Relaxed structures from a DFT study of these cases:
- an O vacancy near the interface of amorphous SiO2 on amorphous InGaZnO4 (model 2)
- an O vacancy with added F near the interface of amorphous SiO2 on amorphous InGaZnO4 (model 2)

They can include metastable forms and reference structures, such as a clean host or a free molecule. Learned potentials proposed many of the starting structures, and made any amorphous part.

A periodic cell (FGa20In20O149Si35Zn20, charge +2, net moment 1 μB), relaxed in r2SCAN:
245
Lattice="11 0 0 0 11 0 0 0 26.7144" pbc="T T T"
O 1.207 6.97 0.07
In 0.017 9.158 0.101
Zn 8.906 1.073 0.228
O 6.894 1.318 0.15
O 3.536 9.068 0.2
Zn 10.624 3.353 0.547
O 7.166 3.82 0.575
O 6.703 6.807 0.723
Zn 5.767 0.024 0.895
O 6.76 9.393 0.89
O 9.645 10.488 1.057
Ga 2.516 10.542 1.156
Zn 2.711 7.612 1.306
F 9.872 7.915 1.514
Zn 0.074 6.096 1.628
O 9.426 2.344 1.732
Zn 2.283 2.605 1.674
O 3.982 6.255 1.713
O 4.182 0.057 1.842
O 1.396 9.175 1.804
O 0.872 4.12 1.903
O 9.156 5.427 1.949
O 1.562 0.887 2.14
In 8.335 9.38 2.376
Zn 10.516 0.791 2.481
In 5.766 6.683 2.589
In 7.923 3.467 2.652
O 1.416 6.778 2.909
O 3.359 3.337 3.031
In 2.905 5.331 3.28
O 7.514 7.71 3.406
O 6.585 2.094 3.452
Ga 4.552 10.231 3.504
O 6.865 5.152 3.612
Ga 1.487 8.52 3.65
O 8.918 10.957 3.59
Ga 8.682 6.106 3.707
O 3.448 8.756 3.674
O 6.389 10.222 3.704
In 0.186 3.672 3.84
Zn 4.756 2.425 3.973
Zn 1.91 0.832 4.244
O 0.173 1.692 4.262
O 9.247 4.146 4.343
O 4.503 6.314 4.415
O 3.853 0.633 4.484
Ga 7.303 0.739 4.505
O 9.994 6.933 4.626
O 0.85 10.025 4.596
O 1.605 4.703 5.092
Zn 6.917 8.683 5.142
Zn 10.079 0.127 5.174
Ga 5.815 5.187 5.289
Ga 3.698 7.776 5.434
O 1.769 7.803 5.523
O 4.615 3.697 5.562
O 8.654 1.399 5.706
O 5.028 9.076 5.884
Ga 2.82 3.663 6.133
O 6.648 6.788 6.13
O 8.317 9.633 6.098
O 6.194 0.986 6.218
In 0.205 6.392 6.189
O 2.406 1.845 6.279
In 9.075 3.33 6.402
O 7.088 4.268 6.37
In 4.29 0.125 6.513
Ga 1.084 9.508 6.454
O 0.009 0.027 6.911
O 3.945 6.751 7.009
Zn 6.154 2.748 7.208
O 9.547 5.324 7.193
O 2.696 9.908 7.24
Zn 7.885 0.435 7.335
Ga 7.745 5.853 7.321
Ga 0.916 1.538 7.394
O 10.914 3.07 7.407
Zn 5.543 7.797 7.467
O 10.874 8.37 7.461
Ga 9.048 8.876 7.582
O 2.853 4.156 7.89
O 7.983 2.331 8.131
O 1.067 6.116 8.191
Ga 2.97 6.011 8.355
O 8.2 7.445 8.365
O 4.419 0.674 8.577
Zn 0.029 4.516 8.734
Zn 3.374 2.531 8.838
O 8.373 10.166 8.783
O 5.4 3.104 8.955
O 7.178 5.273 9.045
O 5.42 8.819 9.004
O 1.701 1.49 9.065
Ga 0.658 7.853 9.242
In 3.523 9.746 9.169
O 2.57 7.781 9.535
Ga 8.577 2.714 9.83
O 4.17 5.796 9.791
Ga 8.711 6.181 9.817
Ga 5.651 4.69 9.915
O 0.497 9.612 10.028
O 9.964 1.53 10.087
Zn 9.809 10.589 10.058
O 9.466 4.39 10.172
O 10.325 7.082 10.232
In 7.012 8.932 10.305
In 5.274 1.327 10.449
Ga 0.683 2.011 10.488
O 3.743 2.725 10.79
O 1.033 3.84 10.774
O 3.492 10.641 11.048
O 7.324 2.136 11.088
Ga 3.701 7.099 11.129
O 7.877 7.122 11.178
O 6.08 10.609 11.306
O 8.708 9.74 11.523
Ga 2.72 3.954 11.624
O 5.913 4.747 11.733
In 1.566 10.137 11.736
O 5.313 7.881 11.834
Zn 10.553 4.657 11.927
O 0.902 1.126 12.063
O 2.981 5.704 12.225
In 9.649 7.961 12.257
O 2.715 8.29 12.259
In 7.577 0.364 12.494
Zn 6.923 3.391 12.669
O 10.803 6.313 12.802
In 6.69 6.412 12.777
In 4.392 9.651 12.755
Zn 1.479 7.065 13.178
O 0.314 9.06 13.283
O 2.599 3.401 13.373
O 6.147 1.854 13.47
O 8.091 4.734 13.505
O 10.349 3.477 13.597
O 9.001 0.728 13.823
O 8.177 7.564 13.828
O 2.439 10.506 13.778
In 0.948 2.095 13.875
O 5.644 10.487 14.152
In 3.458 5.054 14.261
O 5.268 6.212 14.388
Si 1.142 9.858 14.474
Si 9.173 4.099 14.57
Si 5.604 0.999 14.752
O 0.173 0.076 14.977
O 2.168 6.502 15.053
Si 9.529 10.984 15.128
O 4.138 1.505 15.229
O 8.97 9.493 15.304
O 8.297 3.019 15.402
Si 8.17 8.103 15.357
O 4.025 8.231 15.597
O 1.639 2.498 15.705
O 9.837 5.023 15.744
Si 5.295 7.225 15.694
O 1.441 8.914 15.738
O 6.598 8.138 15.775
O 6.598 1.154 16.031
Si 2.521 7.76 16.043
Si 3.155 2.395 16.138
O 3.878 3.963 16.141
O 9.191 0.783 16.478
Si 7.989 1.856 16.479
O 8.866 7.242 16.512
O 5.084 6.206 16.935
Si 9.383 5.832 17.084
Si 4.646 4.729 17.416
O 2.539 7.495 17.618
O 3.141 1.917 17.665
O 5.909 3.867 17.841
O 8.213 5.065 17.899
O 7.985 2.418 17.986
O 10.541 6.147 18.168
O 0.731 0.747 18.432
Si 7.39 3.817 18.503
O 3.621 4.81 18.634
Si 2.006 1.735 18.797
Si 2.564 7.892 19.189
O 1.385 3.151 19.266
O 9.858 9.738 19.299
O 2.969 9.431 19.451
Si 10.844 0.02 19.595
Si 10.845 6.518 19.723
O 1.121 7.5 19.777
O 2.888 1.052 19.979
O 3.642 7.018 19.999
O 7.344 3.813 20.113
Si 3.782 5.426 20.134
O 9.902 1.095 20.387
O 0.111 5.116 20.515
O 9.687 7.386 20.472
Si 2.554 10.573 20.533
Si 9.291 8.948 20.644
Si 1.249 3.966 20.656
O 5.239 5.198 20.718
O 0.956 10.491 20.666
O 2.643 4.715 21.025
O 7.702 8.995 21.033
Si 6.483 4.415 21.344
Si 9.385 0.548 21.831
O 0.981 2.851 21.803
O 9.822 9.938 21.884
O 7.766 0.484 21.982
O 3.21 10.424 21.978
O 7.372 5.467 22.163
O 5.879 3.243 22.284
Si 7.252 9.951 22.292
O 5.664 9.809 22.409
O 10.03 1.489 22.973
Si 4.394 10.563 23.039
Si 0.457 2.23 23.181
O 4.849 1.071 23.391
O 9.592 4.897 23.41
O 8.868 7.328 23.409
Si 8.247 5.822 23.46
Si 5.287 2.598 23.616
O 7.858 9.646 23.788
O 1.377 1.167 24.023
O 3.924 3.327 24.197
O 0.476 3.43 24.267
O 0.885 5.98 24.375
Si 8.895 8.58 24.429
O 3.868 9.875 24.405
Si 10.746 4.833 24.506
O 6.414 2.763 24.789
O 7.444 5.561 24.814
O 10.33 9.095 24.909
O 3.104 7.343 24.964
Si 3.98 8.637 25.42
Si 1.994 6.298 25.504
O 5.558 8.246 25.47
Si 1.164 1.212 25.635
Si 3.42 3.457 25.718
O 8.204 8.061 25.851
O 2.727 4.895 25.971
O 10.171 4.841 26.057
O 10.709 1.698 26.167
O 2.305 2.323 26.259
O 1.52 10.767 26.279
Si 6.288 2.785 26.401
Si 6.741 8.156 26.538
O 4.687 3.069 26.702
In 8.229 5.552 26.685

A periodic cell (FGa20In20O149Si35Zn20, charge +1), relaxed in HSE06:
245
Lattice="11 0 0 0 11 0 0 0 26.7144" pbc="T T T"
O 6.891 1.296 0.127
O 1.251 6.938 0.061
In 0.031 9.168 0.095
Zn 8.911 1.052 0.218
O 3.533 9.059 0.164
Zn 10.613 3.342 0.558
O 7.17 3.797 0.571
O 6.736 6.799 0.721
Zn 5.778 0.003 0.902
O 6.777 9.374 0.894
O 9.652 10.467 1.031
Ga 2.522 10.537 1.149
Zn 2.739 7.601 1.298
F 9.901 7.902 1.484
Zn 0.11 6.085 1.644
O 9.401 2.323 1.709
Zn 2.271 2.614 1.693
O 4.03 6.272 1.737
O 4.189 0.015 1.841
O 1.415 9.163 1.786
O 0.846 4.098 1.917
O 9.167 5.418 1.935
O 1.57 0.883 2.114
In 8.358 9.372 2.373
Zn 10.504 0.793 2.492
In 5.81 6.682 2.599
In 7.937 3.451 2.668
O 1.472 6.774 2.9
O 3.399 3.373 2.978
In 2.966 5.346 3.31
O 6.588 2.092 3.439
O 7.544 7.709 3.399
Ga 4.562 10.241 3.527
O 6.894 5.153 3.617
O 8.928 10.933 3.568
Ga 8.706 6.087 3.699
Ga 1.528 8.516 3.65
O 3.47 8.764 3.683
O 6.394 10.232 3.712
In 0.214 3.684 3.878
Zn 4.757 2.443 3.978
Zn 1.911 0.803 4.231
O 0.199 1.702 4.234
O 9.264 4.134 4.322
O 4.543 6.346 4.421
O 3.856 0.645 4.489
Ga 7.311 0.747 4.506
O 10.044 6.891 4.59
O 0.892 10.016 4.585
O 1.64 4.704 5.08
Zn 6.932 8.699 5.149
Zn 10.075 0.147 5.187
Ga 5.835 5.195 5.302
O 4.599 3.75 5.51
O 1.79 7.805 5.521
Ga 3.721 7.795 5.45
O 8.64 1.428 5.663
O 5.045 9.092 5.893
O 6.668 6.786 6.139
O 8.342 9.638 6.1
O 6.19 1 6.237
Ga 2.843 3.681 6.157
In 0.22 6.429 6.192
O 2.443 1.866 6.308
In 9.08 3.314 6.396
O 7.096 4.267 6.385
In 4.29 0.166 6.533
Ga 1.113 9.531 6.451
O 0.053 0.044 6.899
O 3.953 6.777 7.022
O 9.564 5.321 7.149
O 2.726 9.907 7.244
Zn 7.901 0.451 7.325
Zn 6.229 2.742 7.291
Ga 7.766 5.847 7.325
Ga 0.941 1.555 7.408
O 10.945 3.088 7.351
Zn 5.56 7.803 7.474
O 10.897 8.394 7.456
Ga 9.067 8.888 7.584
O 2.876 4.197 7.897
O 8.09 2.334 8.136
O 1.067 6.137 8.183
O 8.245 7.438 8.339
Ga 2.978 6.038 8.37
O 4.428 0.659 8.595
Zn 10.982 4.545 8.664
O 8.392 10.164 8.786
Zn 3.352 2.579 8.892
O 5.431 3.11 8.999
O 5.447 8.805 9.028
O 1.678 1.516 9.088
O 7.192 5.306 9.053
In 3.562 9.744 9.173
Ga 0.662 7.87 9.25
O 2.571 7.785 9.541
Ga 8.616 2.729 9.836
O 4.192 5.823 9.801
Ga 8.714 6.218 9.823
Ga 5.664 4.699 9.914
O 9.496 4.419 10.148
O 0.497 9.615 10.056
Zn 9.82 10.603 10.064
O 9.978 1.54 10.168
O 10.322 7.115 10.236
In 7.023 8.983 10.318
In 5.304 1.391 10.413
Ga 0.704 2.011 10.539
O 3.737 2.691 10.856
O 1.054 3.819 10.873
O 7.365 2.172 11.107
O 3.477 10.586 11.056
Ga 3.702 7.094 11.152
O 7.871 7.159 11.181
O 6.091 10.67 11.286
O 8.705 9.755 11.535
Ga 2.746 3.918 11.693
O 5.949 4.78 11.736
In 1.568 10.125 11.754
Zn 10.583 4.685 11.934
O 5.302 7.898 11.868
O 0.93 1.117 12.114
O 3.014 5.685 12.25
In 9.646 7.969 12.26
O 2.704 8.27 12.277
In 7.6 0.408 12.465
Zn 6.923 3.412 12.681
In 4.381 9.66 12.749
O 10.773 6.331 12.832
In 6.685 6.442 12.779
Zn 1.459 7.063 13.188
O 0.31 9.068 13.301
O 6.189 1.852 13.493
O 2.602 3.432 13.459
O 10.34 3.461 13.616
O 8.079 4.733 13.569
O 8.158 7.585 13.839
O 2.444 10.483 13.798
O 8.96 0.663 13.874
In 0.956 2.119 13.901
O 5.607 10.49 14.153
In 3.469 5.091 14.284
O 5.279 6.23 14.416
Si 1.141 9.856 14.488
Si 9.176 4.08 14.594
Si 5.617 0.992 14.752
O 0.168 0.064 14.999
O 2.178 6.515 15.076
O 4.167 1.534 15.234
Si 9.53 10.945 15.164
O 8.323 2.993 15.442
Si 8.17 8.084 15.378
O 9.014 9.445 15.376
O 4.034 8.236 15.64
O 1.649 2.447 15.742
Si 5.304 7.235 15.722
O 9.865 4.984 15.772
O 6.604 8.148 15.813
O 1.446 8.919 15.758
O 6.604 1.124 16.04
Si 3.172 2.401 16.142
Si 2.527 7.77 16.059
O 3.874 3.977 16.162
O 9.187 0.745 16.513
Si 7.991 1.821 16.494
O 8.833 7.178 16.517
O 5.093 6.209 16.957
Si 9.401 5.797 17.096
Si 4.662 4.73 17.425
O 2.54 7.49 17.633
O 3.184 1.926 17.673
O 5.936 3.876 17.826
O 8.268 5.016 17.943
O 7.966 2.376 18.006
O 10.562 6.156 18.164
O 0.774 0.745 18.43
Si 7.4 3.788 18.51
O 3.663 4.802 18.664
Si 2.047 1.734 18.793
Si 2.583 7.884 19.197
O 1.421 3.142 19.274
O 9.903 9.736 19.279
O 2.989 9.421 19.452
Si 10.882 0.018 19.582
Si 10.868 6.513 19.717
O 1.147 7.485 19.793
O 2.925 1.042 19.971
O 3.665 7.018 20.007
O 7.325 3.794 20.117
Si 3.801 5.428 20.156
O 9.93 1.091 20.361
O 0.126 5.106 20.499
O 9.714 7.39 20.458
Si 2.584 10.569 20.525
Si 9.322 8.951 20.616
Si 1.268 3.964 20.655
O 0.987 10.497 20.66
O 5.243 5.204 20.772
O 2.65 4.725 21.032
O 7.734 9 20.994
Si 6.488 4.398 21.358
Si 9.407 0.547 21.8
O 0.996 2.855 21.802
O 7.791 0.479 21.943
O 9.845 9.941 21.853
O 3.248 10.419 21.963
O 7.389 5.436 22.176
O 5.891 3.214 22.281
Si 7.289 9.947 22.26
O 5.703 9.799 22.376
O 10.043 1.488 22.943
Si 4.434 10.539 23.021
Si 0.464 2.227 23.173
O 4.889 1.04 23.394
O 9.613 4.907 23.408
O 8.861 7.325 23.396
Si 8.262 5.815 23.466
Si 5.307 2.571 23.616
O 7.9 9.653 23.751
O 1.376 1.163 24.014
O 3.941 3.29 24.182
O 0.471 3.419 24.258
O 0.908 5.955 24.375
Si 8.908 8.573 24.418
O 3.905 9.834 24.37
Si 10.757 4.825 24.51
O 6.432 2.755 24.781
O 7.472 5.556 24.822
O 3.127 7.318 24.936
O 10.347 9.058 24.906
Si 3.996 8.612 25.403
Si 2.024 6.277 25.495
O 5.57 8.223 25.477
Si 1.172 1.214 25.629
Si 3.439 3.434 25.703
O 8.202 8.077 25.829
O 2.771 4.88 25.944
O 10.172 4.828 26.049
O 10.721 1.696 26.156
O 2.314 2.32 26.238
O 1.531 10.769 26.264
Si 6.3 2.765 26.394
Si 6.757 8.144 26.539
O 4.701 3.044 26.68
In 8.233 5.52 26.696
